Relaxed structures: Al0.25Ga0.75As/In0.125Ga0.875As0.6875Sb0.3125 on GaAs(001)

Each layer is strained to the substrate's lattice, and an alloy is one quasirandom cell.

A superlattice of the two layers (Al7As42Ga38In3Sb6), relaxed in r2SCAN:
96
Lattice="7.9917 0 0 0 7.9917 0 0 0 35.0549" pbc="T T T"
Ga 3.998 7.974 0.619
Ga 3.993 4.014 0.652
Ga 7.989 4.08 0.67
Al 7.99 7.879 0.688
As 2.001 4.018 2.087
As 5.986 4.022 2.085
As 2.012 7.967 2.077
As 5.978 7.963 2.079
Al 1.995 1.996 3.478
Ga 5.993 1.997 3.484
Al 2.014 5.994 3.522
Ga 5.972 5.993 3.534
As 0.001 1.997 4.908
As 3.991 1.999 4.911
As 0 5.995 4.923
As 3.991 5.992 4.958
Ga 7.986 0.002 6.341
Ga 7.987 3.995 6.343
Ga 3.997 0.008 6.356
Ga 3.998 3.987 6.358
As 1.99 0.007 7.768
As 5.998 0.004 7.771
As 1.993 3.991 7.771
As 5.996 3.992 7.775
Al 1.99 1.997 9.192
Ga 5.998 1.996 9.198
Ga 1.992 5.996 9.186
Ga 5.998 5.996 9.19
As 0.001 1.995 10.62
As 3.993 1.988 10.602
As 3.995 6.004 10.602
As 7.99 5.998 10.623
Al 0.001 0.005 12.048
Ga 3.998 0.001 12.045
Ga 3.999 3.996 11.999
Ga 7.99 3.993 12.041
As 2.022 3.99 13.437
As 5.971 3.992 13.441
As 1.997 0.006 13.474
As 5.996 0.006 13.472
Al 2.021 2.014 14.885
Ga 5.968 2.012 14.893
Al 2.012 5.976 14.86
Ga 5.983 5.982 14.87
As 0.005 5.908 16.247
As 0.004 2.087 16.262
As 3.995 5.995 16.302
As 3.991 1.989 16.361
Ga 4.008 4.024 17.748
Ga 7.986 4.005 17.766
In 0.01 7.987 17.792
Ga 3.997 7.954 17.775
As 2.014 4.031 19.176
As 5.985 4.017 19.2
As 2.106 7.955 19.314
As 5.896 7.959 19.291
Ga 2.094 2.042 20.588
Ga 5.917 2.011 20.607
Ga 2.019 5.944 20.735
Ga 5.975 5.967 20.716
Sb 0.021 2.007 22.126
As 3.996 2.04 22.083
As 7.982 5.948 22.16
As 4.009 5.958 22.181
Ga 3.975 0.048 23.496
Ga 4.053 3.95 23.599
Ga 0.044 7.891 23.619
Ga 7.93 4.054 23.722
Sb 5.968 0.095 25.127
As 5.946 3.893 25.119
Sb 2.049 0.013 25.248
Sb 2.048 3.997 25.239
In 5.866 5.898 26.723
Ga 5.971 2.092 26.795
Ga 2.003 2.021 26.91
Ga 2.152 5.992 26.851
As 4.013 2.018 28.337
As 7.955 2.116 28.261
Sb 0.064 5.918 28.33
As 3.953 5.989 28.444
Ga 3.998 0.017 29.813
Ga 3.979 3.988 29.83
In 7.969 0.124 29.916
Ga 0.007 3.91 29.923
As 2.029 3.968 31.319
As 5.953 3.989 31.295
As 2.117 0.019 31.374
As 5.855 0.004 31.39
Ga 5.859 2.022 32.746
Ga 2.124 2.009 32.766
Ga 2.016 5.977 32.768
Ga 5.964 5.969 32.781
Sb 7.981 1.987 34.216
As 3.988 5.973 34.239
As 7.989 5.992 34.196
As 3.998 2.019 34.299
